Relaxed point defects in Cs2Ti2O5 (C2/m)

Each is one defect in a periodic cell, named by the atoms that it adds and removes. Nearby atoms may have rearranged, and its site needn't be the most stable one. Unless it was free, the lattice is the bulk crystal's, which may come from another functional.

One O vacancy (Cs12O29Ti12, charge +2), loosely relaxed in r2SCAN:
53
Lattice="-4.2896 5.7703 -7.3344 -4.2896 -5.7703 -7.3344 -11.405 0 0.0853" pbc="T T T"
Cs -15.718 -0.002 -13.503
O -19.058 -0.002 -13.411
Ti -7.686 -0.003 -11.781
Ti -13.208 -1.927 -11.564
Ti -13.208 1.927 -11.561
O -6.884 -1.622 -11.2
O -6.877 1.609 -11.199
O -12.96 0 -11.1
O -9.375 -0.001 -11.142
O -15.047 -1.794 -10.977
O -15.047 1.796 -10.979
O -11.362 -1.925 -10.857
O -11.36 1.924 -10.857
Ti -11.132 0 -10.397
Ti -16.685 -2.124 -10.247
Ti -16.684 2.121 -10.243
O -11.091 -3.839 -8.659
O -11.072 0 -8.672
O -11.09 3.838 -8.659
O -5.337 -1.828 -8.636
O -5.335 1.825 -8.632
Cs -8.592 -1.893 -8.435
Cs -8.589 1.892 -8.442
Cs -14.229 -3.858 -8.282
Cs -14.241 0.005 -8.304
Cs -14.228 3.853 -8.285
Cs -5.787 -3.82 -6.317
Cs -5.79 3.818 -6.317
Cs -11.383 -1.908 -6.188
Cs -5.73 0.003 -6.229
Cs -11.388 1.909 -6.187
O -8.919 -3.828 -5.946
O -14.597 -1.986 -5.887
O -8.946 0.002 -5.908
O -14.6 1.989 -5.89
O -8.92 3.828 -5.949
Ti -3.224 -1.889 -4.266
Ti -3.225 1.896 -4.271
Ti -8.919 0 -4.187
O -2.938 0.002 -3.908
O -8.672 -1.93 -3.722
O -8.674 1.931 -3.72
O -4.939 -2.04 -3.619
O -4.939 2.041 -3.619
O -10.712 -0.002 -3.516
O -7.023 0 -3.522
O -12.823 -1.891 -3.315
O -12.821 1.889 -3.317
Ti -6.791 -1.937 -3.043
Ti -6.791 1.937 -3.043
Ti -12.466 -0.001 -2.914
O -1.128 0 -1.289
Cs -4.335 0.001 -1.083

One Cs vacancy (Cs11O30Ti12, charge -1), loosely relaxed in r2SCAN:
53
Lattice="-4.2896 5.7703 -7.3344 -4.2896 -5.7703 -7.3344 -11.405 0 0.0853" pbc="T T T"
O -18.982 -0.002 -13.263
Ti -13.206 -1.916 -11.576
Ti -7.473 -0.001 -11.628
Ti -13.203 1.914 -11.58
O -7.206 -1.928 -11.173
O -7.205 1.926 -11.173
O -12.915 -0.001 -11.139
O -14.954 -1.954 -10.867
O -11.336 -1.911 -10.883
O -9.246 0 -10.943
O -11.335 1.91 -10.885
O -14.952 1.953 -10.873
O -17.034 -0.001 -10.764
Ti -11.055 0 -10.395
Ti -16.755 -1.914 -10.33
Ti -16.752 1.91 -10.33
O -11.094 -3.761 -8.684
O -5.396 -1.919 -8.681
O -11.112 0 -8.667
O -5.394 1.917 -8.682
O -11.096 3.76 -8.685
Cs -8.587 -1.92 -8.453
Cs -14.273 0 -8.391
Cs -8.596 1.921 -8.446
Cs -14.207 -3.882 -8.321
Cs -14.211 3.879 -8.324
Cs -5.678 -3.846 -6.273
Cs -5.681 3.846 -6.269
Cs -11.39 -2.039 -6.164
Cs -5.68 -0.001 -6.223
Cs -11.38 2.04 -6.169
O -8.86 -3.772 -5.968
O -8.889 -0.002 -5.96
O -8.862 3.772 -5.965
O -14.577 -1.892 -5.916
O -14.575 1.893 -5.914
Ti -3.199 -1.914 -4.268
Ti -3.2 1.913 -4.266
Ti -8.915 -0.001 -4.229
O -8.635 -1.924 -3.775
O -2.95 0 -3.776
O -8.636 1.922 -3.773
O -4.999 -1.941 -3.699
O -5.001 1.94 -3.701
O -10.696 -0.001 -3.599
O -7.055 -0.001 -3.484
O -12.754 -1.921 -3.442
O -12.754 1.918 -3.443
Ti -6.782 -1.94 -3.07
Ti -6.783 1.94 -3.07
Ti -12.487 -0.001 -2.971
O -1.067 -0.002 -1.328
Cs -4.667 -0.004 -0.816

One Ti vacancy (Cs12O30Ti11, charge -4), relaxed in r2SCAN:
53
Lattice="-4.2896 5.7703 -7.3344 -4.2896 -5.7703 -7.3344 -11.405 0 0.0853" pbc="T T T"
O -18.639 0.003 -14.029
Cs -16.035 -0.004 -13.475
Ti -13.249 -1.933 -11.639
Ti -13.25 1.931 -11.639
O -13 -0.001 -11.251
O -7.198 -2.103 -11.054
O -15.022 -1.994 -11.083
O -15.022 1.992 -11.082
O -7.199 2.101 -11.054
O -11.473 -1.944 -10.721
O -9.536 -0.001 -10.672
O -11.473 1.942 -10.722
O -16.813 -0.002 -10.545
Ti -16.843 -1.866 -10.332
Ti -16.844 1.862 -10.332
Ti -11.216 -0.001 -10.231
O -5.43 -1.995 -8.669
O -5.43 1.992 -8.67
O -11.075 -3.881 -8.648
O -11.077 3.878 -8.647
Cs -14.279 -3.78 -8.456
Cs -8.583 -1.868 -8.531
Cs -14.414 -0.002 -8.451
O -11.379 -0.001 -8.462
Cs -8.584 1.866 -8.531
Cs -14.282 3.78 -8.454
Cs -11.418 -1.952 -6.222
Cs -5.71 0.001 -6.218
Cs -11.416 1.948 -6.221
O -8.875 -3.774 -6.037
O -8.927 -0.002 -6.022
O -8.873 3.771 -6.037
Cs -5.142 -4.079 -5.896
O -14.536 -1.781 -5.864
O -14.534 1.782 -5.865
Cs -5.139 4.083 -5.89
Ti -8.921 -0.001 -4.275
Ti -3.149 -1.866 -4.204
Ti -3.148 1.865 -4.205
O -8.625 -1.903 -3.863
O -8.624 1.901 -3.864
O -5.029 -1.91 -3.665
O -5.029 1.908 -3.668
O -10.636 -0.001 -3.567
O -2.991 -0.001 -3.569
O -12.67 -1.838 -3.522
O -7.074 -0.001 -3.516
O -12.669 1.836 -3.522
Ti -6.794 -1.927 -3.046
Ti -6.794 1.925 -3.047
Ti -12.471 -0.001 -2.937
O -1.169 -0.001 -1.305
Cs -4.309 -0.001 -0.865

One Ti vacancy (Cs12O30Ti11, charge -3, atomic moments summing to 0.8 μB), relaxed in r2SCAN:
53
Lattice="-4.2896 5.7703 -7.3344 -4.2896 -5.7703 -7.3344 -11.405 0 0.0853" pbc="T T T"
O -18.683 0.003 -13.831
Cs -15.801 -0.002 -13.449
Ti -13.232 -1.936 -11.624
Ti -13.233 1.934 -11.624
O -12.994 -0.001 -11.24
O -7.196 -2.091 -11.11
O -15.004 -1.998 -11.056
O -15.004 1.996 -11.056
O -7.196 2.09 -11.11
O -11.467 -1.954 -10.705
O -9.544 -0.001 -10.732
O -11.467 1.952 -10.706
O -16.817 -0.001 -10.624
Ti -16.848 -1.859 -10.36
Ti -16.849 1.856 -10.36
Ti -11.208 -0.001 -10.232
O -5.433 -1.979 -8.694
O -5.434 1.975 -8.694
O -11.112 -3.912 -8.625
Cs -8.596 -1.861 -8.552
Cs -8.597 1.858 -8.552
O -11.113 3.91 -8.624
Cs -14.335 -3.742 -8.513
O -11.344 -0.001 -8.462
Cs -14.336 3.739 -8.512
Cs -14.411 -0.003 -8.447
Cs -11.402 -1.937 -6.22
Cs -5.722 0 -6.23
Cs -11.401 1.934 -6.22
O -8.86 -3.798 -6.025
O -8.915 -0.002 -6.024
O -8.86 3.796 -6.025
Cs -5.326 -3.994 -5.87
O -14.561 -1.785 -5.875
O -14.56 1.784 -5.876
Cs -5.325 3.996 -5.868
Ti -8.908 -0.001 -4.283
Ti -3.152 -1.869 -4.213
Ti -3.152 1.868 -4.214
O -8.625 -1.901 -3.853
O -8.624 1.898 -3.853
O -5.026 -1.909 -3.639
O -10.632 -0.001 -3.573
O -2.971 -0.001 -3.556
O -5.026 1.907 -3.64
O -12.668 -1.841 -3.511
O -7.069 -0.001 -3.521
O -12.668 1.839 -3.512
Ti -6.797 -1.912 -3.024
Ti -6.797 1.91 -3.025
Ti -12.445 -0.001 -2.939
O -1.006 -0.001 -1.286
Cs -4.268 -0.001 -0.922

One interstitial O atom (Cs12O31Ti12, charge -2), loosely relaxed in r2SCAN:
55
Lattice="-4.2896 5.7703 -7.3344 -4.2896 -5.7703 -7.3344 -11.405 0 0.0853" pbc="T T T"
Cs -15.578 -0.037 -13.444
O -18.975 0.023 -13.253
Ti -13.232 2.22 -11.724
Ti -7.571 0.011 -11.607
Ti -13.201 -1.922 -11.374
O -7.3 -1.921 -11.167
O -15.067 1.948 -11.19
O -7.252 1.932 -11.206
O -9.343 0.046 -11.012
O -15.068 -1.921 -10.853
O -11.4 1.977 -10.895
O -12.989 -0.065 -10.82
O -17.111 0 -10.786
O -11.293 -1.922 -10.713
Ti -16.778 1.946 -10.429
Ti -16.852 -1.921 -10.311
Ti -11.163 0.058 -10.318
O -5.344 1.967 -8.777
O -5.528 -1.92 -8.663
O -11.079 -3.958 -8.582
O -11.079 0.116 -8.582
Cs -8.527 1.958 -8.45
O -10.822 3.849 -8.5
Cs -14.419 -3.912 -8.379
Cs -14.418 0.071 -8.378
Cs -8.689 -1.921 -8.325
Cs -14.424 3.846 -8.106
Cs -11.649 -1.919 -6.383
Cs -5.746 -3.847 -6.194
Cs -5.743 0.007 -6.193
Cs -11.292 1.966 -6.111
Cs -5.827 3.85 -6.111
O -14.689 -1.922 -5.974
O -8.694 -4.378 -5.925
O -8.693 0.54 -5.924
O -14.685 1.907 -5.919
O -8.845 3.849 -5.776
O -8.99 -1.918 -5.396
Ti -8.941 -0.286 -4.388
Ti -3.29 -1.921 -4.32
Ti -3.281 1.918 -4.274
O -10.777 -0.018 -3.855
O -2.962 -0.004 -3.873
O -5.036 -1.92 -3.711
O -5.052 1.883 -3.679
O -7.109 -0.049 -3.56
O -12.816 -1.921 -3.535
O -12.822 1.929 -3.45
O -8.699 1.991 -3.485
Ti -12.489 -0.018 -3.096
O -8.698 -1.921 -3.006
Ti -6.871 1.87 -2.984
Ti -6.831 -1.921 -2.877
O -1.054 -0.041 -1.444
Cs -4.237 -0.029 -1.116

One interstitial O atom (Cs12O31Ti12, charge -1, atomic moments summing to 0.9 μB), loosely relaxed in r2SCAN:
55
Lattice="-4.2896 5.7703 -7.3344 -4.2896 -5.7703 -7.3344 -11.405 0 0.0853" pbc="T T T"
Cs -15.685 -0.031 -13.504
O -19.002 0.013 -13.226
Ti -7.563 0.009 -11.582
Ti -13.211 2.004 -11.649
Ti -13.241 -1.921 -11.495
O -7.255 1.931 -11.177
O -7.285 -1.92 -11.135
O -15.051 1.941 -11.133
O -12.978 0.014 -11.029
O -15.037 -1.921 -10.878
O -9.328 0 -10.929
O -11.39 -1.921 -10.766
O -17.096 -0.001 -10.79
O -11.374 1.913 -10.818
Ti -16.786 1.944 -10.39
Ti -16.838 -1.921 -10.314
Ti -11.143 0.024 -10.319
O -5.49 -1.92 -8.668
O -5.36 1.952 -8.742
O -11.164 -3.868 -8.588
O -11.165 0.025 -8.587
O -10.897 3.849 -8.639
Cs -8.594 1.963 -8.463
Cs -14.38 -3.883 -8.386
Cs -14.38 0.042 -8.385
Cs -8.637 -1.921 -8.327
Cs -14.413 3.848 -8.105
Cs -5.763 -3.836 -6.202
Cs -11.485 -1.92 -6.229
Cs -5.762 -0.005 -6.202
Cs -11.399 1.96 -6.169
Cs -5.825 3.851 -6.14
O -8.945 -4.167 -6.01
O -14.602 -1.921 -5.974
O -8.946 0.324 -6.009
O -14.712 1.918 -5.891
O -8.911 3.849 -5.888
O -8.189 -1.922 -4.964
Ti -3.264 -1.921 -4.325
Ti -8.92 -0.075 -4.313
Ti -3.272 1.921 -4.248
O -5.047 -1.921 -3.789
O -10.761 -0.011 -3.797
O -2.966 -0.002 -3.843
O -8.688 1.914 -3.694
O -5.038 1.929 -3.594
O -12.801 -1.921 -3.5
O -7.082 0.015 -3.485
O -12.807 1.93 -3.453
O -8.821 -1.917 -3.051
Ti -12.497 -0.014 -3.055
Ti -6.845 -1.921 -3.025
Ti -6.853 1.905 -2.987
O -1.071 -0.024 -1.407
Cs -4.302 -0.035 -1.13

One interstitial Cs atom (Cs13O30Ti12, charge +1), relaxed in r2SCAN:
55
Lattice="-4.2896 5.7703 -7.3344 -4.2896 -5.7703 -7.3344 -11.405 0 0.0853" pbc="T T T"
Cs -15.786 0.005 -13.303
O -18.678 -0.211 -12.978
Ti -13.134 -1.922 -11.652
Ti -13.229 1.923 -11.721
Ti -7.384 -0.105 -11.347
O -12.928 0.018 -11.263
O -11.291 1.923 -11.197
O -14.907 -1.931 -11.014
O -7.106 1.923 -11.02
O -11.305 -1.888 -10.873
O -9.224 0.019 -10.898
O -14.959 1.923 -10.944
O -7.156 -1.973 -10.774
O -16.946 -0.029 -10.562
Ti -11.101 0.084 -10.52
Ti -16.59 -1.931 -10.218
Ti -16.688 1.923 -10.192
O -11.263 0.24 -8.81
O -11.266 3.601 -8.811
O -11.14 -3.846 -8.721
O -5.246 1.924 -8.551
Cs -14.057 -3.848 -8.452
O -16.38 -1.971 -8.499
Cs -9.191 -1.581 -8.447
Cs -14.161 0.038 -8.349
Cs -8.506 1.925 -8.341
Cs -14.161 3.804 -8.347
Cs -6.965 -3.854 -8.125
Cs -5.577 -0.027 -6.233
Cs -11.39 1.923 -6.159
Cs -5.577 3.876 -6.233
O -9.118 -3.849 -6.1
Cs -11.497 -1.929 -5.974
O -8.856 0.023 -6.044
O -8.865 3.825 -6.042
Cs -4.861 -3.846 -5.782
O -14.452 1.924 -5.743
O -14.389 -1.711 -5.644
Ti -8.843 -0.002 -4.319
Ti -3.124 1.923 -4.113
Ti -3.095 -1.818 -4.013
O -8.638 -1.942 -3.932
O -8.564 1.923 -3.888
O -10.62 0.007 -3.691
O -4.935 -1.943 -3.564
O -4.947 1.923 -3.634
O -7.016 -0.036 -3.536
O -2.866 0.049 -3.437
O -12.628 1.923 -3.33
Ti -6.813 -2.01 -3.185
O -12.656 -1.895 -3.231
Ti -6.752 1.924 -3.111
Ti -12.299 0.005 -2.887
O -12.084 0.044 -1.169
Cs -4.916 -0.346 -1.114

One interstitial Ti atom (Cs12O30Ti13, charge +4), relaxed in r2SCAN:
55
Lattice="-4.2896 5.7703 -7.3344 -4.2896 -5.7703 -7.3344 -11.405 0 0.0853" pbc="T T T"
Cs -15.663 0.021 -13.56
O -18.847 0.126 -13.242
Ti -13.216 -1.921 -11.59
Ti -7.438 0.025 -11.624
O -7.111 -1.92 -11.271
Ti -13.15 1.85 -11.345
O -12.949 0.032 -11.19
O -7.151 2.01 -11.136
O -9.219 0.002 -11.024
O -11.301 1.951 -10.969
O -14.957 -1.922 -10.946
O -11.381 -1.92 -10.764
O -16.949 0.058 -10.754
O -14.846 2.219 -10.475
Ti -10.98 -0.003 -10.45
Ti -16.737 -1.921 -10.346
Ti -16.81 1.883 -10.276
O -10.982 -3.99 -8.75
O -5.415 -1.92 -8.717
O -10.981 0.148 -8.749
O -5.574 2.005 -8.675
O -10.913 3.85 -8.69
Cs -14.436 -3.896 -8.402
Cs -8.492 -1.921 -8.439
Cs -14.432 0.052 -8.399
Cs -8.563 1.954 -8.439
Cs -14.097 3.85 -7.96
Cs -11.868 -1.921 -7.108
Cs -5.709 -3.848 -6.291
Cs -5.706 0.005 -6.292
Cs -11.373 1.908 -6.226
Cs -5.728 3.849 -6.241
O -14.711 -1.921 -6.017
O -8.89 3.851 -5.966
O -14.555 1.805 -5.908
O -9.635 -3.268 -5.499
O -9.636 -0.576 -5.5
Ti -3.208 -1.921 -4.398
Ti -10.543 -1.92 -4.257
Ti -3.148 1.904 -4.29
O -12.405 -1.919 -3.96
Ti -8.859 0.078 -4.011
O -8.658 1.897 -3.858
O -4.957 -1.922 -3.754
O -2.863 -0.08 -3.803
O -4.93 1.929 -3.691
O -7.01 -0.021 -3.638
O -8.692 -1.92 -3.453
O -12.661 1.871 -3.418
Ti -6.686 -1.92 -3.058
O -10.556 -0.289 -3.143
Ti -6.691 1.933 -3.116
Ti -12.522 0.044 -2.944
O -1.285 -0.082 -1.343
Cs -4.273 -0.024 -1.105

One interstitial Ti atom (Cs12O30Ti13, charge +3, atomic moments summing to 0.9 μB), relaxed in r2SCAN:
55
Lattice="-4.2896 5.7703 -7.3344 -4.2896 -5.7703 -7.3344 -11.405 0 0.0853" pbc="T T T"
Cs -15.666 0.026 -13.549
O -18.836 0.115 -13.247
Ti -13.209 -1.923 -11.604
Ti -7.433 0.031 -11.621
Ti -13.168 1.864 -11.357
O -7.126 -1.92 -11.258
O -12.932 0.024 -11.205
O -7.172 1.989 -11.139
O -14.958 -1.921 -10.961
O -9.223 -0.005 -11.02
O -11.297 1.949 -10.963
O -11.37 -1.921 -10.791
O -16.966 0.056 -10.761
Ti -10.991 -0.001 -10.454
O -14.861 2.133 -10.489
Ti -16.745 -1.921 -10.354
Ti -16.799 1.921 -10.273
O -11.007 -3.966 -8.746
O -5.413 -1.92 -8.721
O -11.006 0.123 -8.746
O -5.58 2.01 -8.663
O -10.924 3.849 -8.682
Cs -14.423 -3.886 -8.422
Cs -8.51 -1.921 -8.434
Cs -14.422 0.044 -8.422
Cs -8.566 1.946 -8.442
Cs -14.101 3.85 -7.992
Cs -11.877 -1.922 -7.053
Cs -5.676 -3.843 -6.274
Cs -5.675 0.004 -6.274
Cs -11.377 1.902 -6.215
Cs -5.718 3.85 -6.246
O -14.683 -1.919 -5.988
O -8.887 3.849 -5.984
O -14.547 1.816 -5.912
O -9.601 -3.312 -5.56
O -9.604 -0.53 -5.565
Ti -3.182 -1.92 -4.363
Ti -10.497 -1.915 -4.313
Ti -3.145 1.899 -4.286
Ti -8.878 0.06 -4.024
O -8.642 1.902 -3.872
O -12.47 -1.919 -3.802
O -2.885 -0.058 -3.804
O -4.945 -1.922 -3.722
O -4.935 1.934 -3.686
O -7.006 -0.022 -3.628
O -8.686 -1.922 -3.462
O -12.678 1.874 -3.425
O -10.574 -0.201 -3.152
Ti -6.689 -1.921 -3.054
Ti -6.703 1.928 -3.12
Ti -12.512 0.008 -2.937
O -1.293 -0.082 -1.327
Cs -4.278 -0.017 -1.109

O in place of one Cs atom (Cs11O31Ti12, charge +1, atomic moments summing to 1.7 μB), loosely relaxed in r2SCAN:
54
Lattice="-4.2896 5.7703 -7.3344 -4.2896 -5.7703 -7.3344 -11.405 0 0.0853" pbc="T T T"
O -19.042 -0.021 -13.216
Ti -13.179 -1.887 -11.559
Ti -7.509 -0.007 -11.594
Ti -13.194 1.897 -11.546
O -7.215 1.931 -11.163
O -7.208 -1.912 -11.127
O -12.902 0.019 -11.093
O -14.973 -1.928 -10.876
O -9.26 0.039 -10.899
O -14.959 1.982 -10.892
O -11.331 -1.885 -10.82
O -17.004 -0.001 -10.72
O -11.368 1.976 -10.654
Ti -16.762 1.95 -10.353
Ti -16.774 -1.948 -10.299
Ti -11.05 0.004 -10.307
O -5.401 -1.906 -8.655
O -5.42 1.931 -8.708
O -11.007 -3.752 -8.639
O -11.072 -0.009 -8.59
O -10.914 3.859 -8.549
Cs -8.545 -1.881 -8.363
Cs -14.267 -0.038 -8.344
Cs -8.523 1.902 -8.345
Cs -14.414 3.817 -8.33
Cs -14.091 -3.968 -8.195
O -11.694 4.706 -7.886
Cs -5.688 -3.85 -6.306
Cs -5.701 0.055 -6.258
Cs -11.349 -2.029 -6.174
Cs -5.729 3.854 -6.2
Cs -11.395 2.02 -6.117
O -8.768 -3.802 -5.915
O -14.527 -1.889 -5.911
O -8.885 0.096 -5.914
O -14.611 1.902 -5.878
O -8.822 3.799 -5.934
Ti -3.186 -1.904 -4.288
Ti -8.943 0.068 -4.197
Ti -3.225 1.92 -4.24
O -8.584 -1.893 -3.865
O -5.101 -1.932 -3.843
O -2.98 -0.011 -3.75
O -5.009 1.946 -3.669
O -8.648 1.964 -3.712
O -10.704 -0.004 -3.58
O -12.754 -1.913 -3.462
O -7.061 0.009 -3.387
O -12.766 1.92 -3.404
Ti -6.792 -1.88 -3.204
Ti -12.503 0.005 -2.96
Ti -6.765 1.981 -3.013
O -1.102 -0.028 -1.326
Cs -4.392 0.119 -0.784

O in place of one Cs atom (Cs11O31Ti12, charge -1), loosely relaxed in r2SCAN:
54
Lattice="-4.2896 5.7703 -7.3344 -4.2896 -5.7703 -7.3344 -11.405 0 0.0853" pbc="T T T"
Cs -15.016 -0.003 -14.121
O -19.184 -0.004 -13.374
O -16.828 -0.012 -11.892
Ti -7.462 -0.003 -11.77
Ti -13.123 -1.949 -11.575
Ti -13.122 1.945 -11.576
O -7.121 -1.913 -11.238
O -12.867 -0.002 -11.203
O -7.115 1.909 -11.244
O -14.873 -1.984 -10.861
O -11.269 -1.916 -10.909
O -9.191 -0.001 -10.945
O -11.269 1.912 -10.909
O -14.875 1.98 -10.865
Ti -16.682 -2.03 -10.374
O -16.889 -0.001 -10.389
Ti -10.999 -0.002 -10.429
Ti -16.681 2.028 -10.373
O -10.995 -3.716 -8.733
O -5.347 -2.061 -8.732
O -11.075 -0.002 -8.699
O -5.347 2.056 -8.731
O -10.995 3.71 -8.734
Cs -8.502 -1.995 -8.535
Cs -14.235 -0.002 -8.457
Cs -8.503 1.991 -8.535
Cs -14.191 -3.876 -8.348
Cs -14.189 3.872 -8.348
Cs -5.779 -3.875 -6.393
Cs -5.784 3.873 -6.392
Cs -5.647 -0.002 -6.297
Cs -11.303 -1.935 -6.238
Cs -11.3 1.932 -6.24
O -8.821 -3.712 -5.96
O -14.524 -1.93 -6.031
O -8.774 -0.002 -5.994
O -14.525 1.93 -6.031
O -8.823 3.709 -5.96
Ti -3.16 -1.923 -4.386
Ti -3.161 1.922 -4.386
Ti -8.837 -0.002 -4.266
O -2.887 -0.001 -3.96
O -4.955 -1.972 -3.854
O -4.957 1.966 -3.855
O -8.561 -1.906 -3.766
O -8.561 1.902 -3.767
O -10.646 -0.002 -3.723
O -12.695 -1.9 -3.565
O -12.694 1.898 -3.569
O -6.971 -0.003 -3.51
Ti -6.691 -1.928 -3.116
Ti -12.437 -0.001 -3.081
Ti -6.692 1.923 -3.116
O -0.975 0 -1.451

O in place of one Cs atom (Cs11O31Ti12, charge -3), loosely relaxed in r2SCAN:
54
Lattice="-4.2896 5.7703 -7.3344 -4.2896 -5.7703 -7.3344 -11.405 0 0.0853" pbc="T T T"
Cs -14.753 -0.043 -14.111
O -8.275 -0.019 -13.435
O -17.152 0.56 -12.997
Ti -7.146 0.1 -12.095
Ti -13.114 -1.981 -11.501
O -6.979 -1.872 -11.509
Ti -13.126 1.933 -11.507
O -12.839 -0.02 -11.258
O -7.16 1.933 -11.197
O -14.88 -1.96 -10.853
O -11.273 -1.948 -10.822
O -11.286 1.922 -10.821
O -14.862 1.952 -10.802
O -9.207 -0.012 -10.716
Ti -16.699 -1.905 -10.345
O -16.934 -0.015 -10.338
Ti -10.939 -0.012 -10.345
Ti -16.719 1.881 -10.344
O -10.828 -3.76 -8.713
O -5.405 -2.143 -8.705
O -5.373 2.116 -8.706
O -10.966 3.711 -8.682
Cs -8.469 -1.925 -8.582
O -11.121 -0.025 -8.591
Cs -8.486 1.939 -8.556
Cs -14.232 -0.052 -8.468
Cs -14.26 3.885 -8.281
Cs -14.191 -3.98 -8.178
Cs -5.883 -3.836 -6.362
Cs -5.614 -0.014 -6.297
Cs -5.863 3.814 -6.346
Cs -11.319 -2.055 -6.218
Cs -11.276 1.907 -6.222
O -14.473 1.847 -6.096
O -14.548 -1.933 -6.025
O -8.814 -3.629 -5.887
O -8.719 0.006 -5.941
O -8.794 3.569 -5.877
Ti -3.142 -1.941 -4.372
Ti -3.101 1.956 -4.448
Ti -8.823 -0.005 -4.21
O -2.897 0.005 -3.978
O -4.91 2.007 -3.886
O -4.952 -1.961 -3.806
O -8.561 -1.891 -3.676
O -10.642 -0.005 -3.727
O -12.69 -1.918 -3.6
O -12.701 1.905 -3.576
O -8.552 1.874 -3.635
O -6.927 -0.006 -3.503
Ti -6.678 -1.936 -3.066
Ti -12.46 -0.01 -3.11
Ti -6.632 1.912 -3.09
O -1.048 -0.025 -1.48

O in place of one Cs atom (Cs11O31Ti12, charge -2, atomic moments summing to 0.9 μB), relaxed in r2SCAN:
54
Lattice="-4.2896 5.7703 -7.3344 -4.2896 -5.7703 -7.3344 -11.405 0 0.0853" pbc="T T T"
Cs -14.885 -0.001 -14.025
O -8.227 -0.017 -13.408
O -17.518 0.024 -13.214
Ti -7.328 -0.001 -11.838
Ti -13.102 -1.956 -11.533
Ti -13.101 1.954 -11.533
O -7.109 -1.912 -11.281
O -7.114 1.91 -11.27
O -12.809 -0.001 -11.224
O -14.879 -1.936 -10.902
O -11.245 -1.929 -10.862
O -14.881 1.932 -10.908
O -11.246 1.927 -10.859
O -9.13 0 -10.835
O -16.955 -0.003 -10.605
Ti -16.691 -1.91 -10.359
Ti -10.917 -0.002 -10.405
Ti -16.691 1.905 -10.36
O -10.923 -3.727 -8.687
O -5.329 -1.991 -8.711
O -11.035 -0.004 -8.666
O -5.323 1.984 -8.712
O -10.928 3.724 -8.684
Cs -8.478 -1.963 -8.537
Cs -14.21 -0.002 -8.458
Cs -8.486 1.955 -8.535
Cs -14.193 -3.909 -8.245
Cs -14.192 3.907 -8.236
Cs -5.843 -3.802 -6.397
Cs -5.852 3.792 -6.403
Cs -5.603 -0.005 -6.265
Cs -11.292 -1.95 -6.198
Cs -11.285 1.943 -6.201
O -14.483 -1.892 -6.011
O -14.477 1.883 -6.014
O -8.782 -3.644 -5.913
O -8.734 -0.004 -5.937
O -8.788 3.644 -5.912
Ti -3.126 -1.928 -4.363
Ti -3.125 1.923 -4.366
Ti -8.822 -0.002 -4.208
O -2.875 -0.002 -3.919
O -4.932 -1.963 -3.823
O -4.932 1.961 -3.83
O -8.556 -1.901 -3.677
O -10.643 -0.001 -3.722
O -8.554 1.898 -3.681
O -12.689 -1.926 -3.522
O -6.948 -0.002 -3.478
O -12.689 1.922 -3.524
Ti -6.661 -1.924 -3.066
Ti -12.435 -0.002 -3.063
Ti -6.659 1.921 -3.07
O -0.986 -0.001 -1.435

O in place of one Ti atom (Cs12O31Ti11, charge -2, atomic moments summing to 1.7 μB), loosely relaxed in r2SCAN:
54
Lattice="-4.2896 5.7703 -7.3344 -4.2896 -5.7703 -7.3344 -11.405 0 0.0853" pbc="T T T"
O -18.714 0.004 -13.542
Cs -15.59 0.001 -13.404
O -7.352 -0.001 -12.374
Ti -13.224 -1.95 -11.576
Ti -13.223 1.951 -11.576
O -13 0 -11.207
O -7.192 -2.086 -11.061
O -7.192 2.086 -11.061
O -14.991 -2.007 -10.999
O -14.991 2.007 -10.999
O -9.586 0 -10.913
O -11.477 -1.967 -10.66
O -11.477 1.967 -10.66
O -16.806 0 -10.624
Ti -16.834 -1.871 -10.32
Ti -11.197 0 -10.259
Ti -16.834 1.871 -10.32
O -5.417 -1.979 -8.658
O -5.418 1.978 -8.659
O -11.111 -3.945 -8.588
Cs -8.606 -1.853 -8.561
Cs -8.607 1.852 -8.561
O -11.111 3.946 -8.588
Cs -14.359 -3.747 -8.51
O -11.208 0 -8.483
Cs -14.361 3.747 -8.508
Cs -14.372 -0.002 -8.397
Cs -11.39 -1.926 -6.202
Cs -5.704 0.001 -6.233
Cs -11.389 1.927 -6.203
Cs -5.602 -3.876 -5.971
O -8.828 -3.799 -5.98
O -8.887 0 -5.996
O -8.829 3.8 -5.98
Cs -5.601 3.878 -5.969
O -14.577 -1.88 -5.884
O -14.577 1.881 -5.884
Ti -8.905 0 -4.261
Ti -3.171 -1.893 -4.219
Ti -3.171 1.893 -4.219
O -8.632 -1.889 -3.796
O -8.632 1.89 -3.796
O -5.029 -1.911 -3.631
O -10.653 0 -3.583
O -2.957 0 -3.628
O -5.03 1.912 -3.632
O -12.68 -1.852 -3.489
O -7.059 0 -3.509
O -12.68 1.852 -3.489
Ti -6.794 -1.896 -2.989
Ti -6.794 1.896 -2.989
Ti -12.452 0 -2.945
O -0.993 0 -1.28
Cs -4.235 0 -0.991
